Crystal record: CsRb2TaSe4 (I-42m)

CsRb2TaSe4 was modelled from Rb3TaPo4 (I-43m; itself a constructed crystal) by replacing 33.3% of the Rb by Cs in an ordered pattern, then replacing Po by Se.

The geometry is from r2SCAN (our DFT code, 600 eV cutoff) under symmetry constraints. Single-point runs followed with G0W0@PBEsol (VASP). Values from PBEsol (our DFT code) follow a separate relaxation.

Computing times, on virtual CPUs of a shared AMD EPYC server
Method | k-points | One run
r2SCAN (our DFT code) | 4×4×4 | 87 s on 1 CPU
PBEsol (our DFT code) | 4×4×4 | 61 s on 1 CPU
v2-sregTM (VASP) | 4×4×4 | not given
r2SCANh (VASP) | 3×3×3 | not given
HSE06 (our DFT code) | 3×3×3 | 3 min on 2 CPUs
G0W0@PBEsol (VASP) | 2×2×2 | not given
evGW@r2SCAN (VASP) | 2×2×2 | not given
One run is the wall time to compute the 8-atom cell from scratch, at fixed geometry with those k-points, plus any analysis of its bands, orbitals and charges, which differs between methods.

The G0W0@PBEsol gap is rough, as its basis and k-mesh aren't fully converged.

data_CsRb2TaSe4
_symmetry_space_group_name_H-M 'I-42m'
_symmetry_Int_Tables_number 121
_cell_length_a 8.356
_cell_length_b 8.356
_cell_length_c 8.726
_cell_angle_alpha 90
_cell_angle_beta 90
_cell_angle_gamma 90
loop_
_atom_site_label
_atom_site_fract_x
_atom_site_fract_y
_atom_site_fract_z
Cs1 0 0 0.5
Rb1 0 0.5 0
Ta1 0 0 0
Se1 0.3332 0.3332 0.3411

At 0 K, r2SCAN finds no imaginary vibration at the zone centre, though PBEsol finds it unstable against strain.

Property | Method and value
Band gap (eV) | r2SCAN gives 2.44, G0W0@PBEsol gives 3.70, PBEsol gives 2.04
Formation energy (eV/atom) | r2SCAN gives −1.334, PBEsol gives −1.080
Volume per atom (Å³) | r2SCAN gives 38.08, PBEsol gives 36.44
Harmonic-mean electron mass (m_e) | r2SCAN gives 0.880, PBEsol gives 0.831

In r2SCAN the gap is direct; the valence edge is mainly Se p. evGW@r2SCAN tends to overestimate gaps. The self-consistent evGW@r2SCAN in the program VASP gives a band gap of 4.45 eV. The machine-learned potential PET-MAD-S 1.6 has no result, as it shrinks the cell's volume by over 3%, and such a cell with this element isn't given.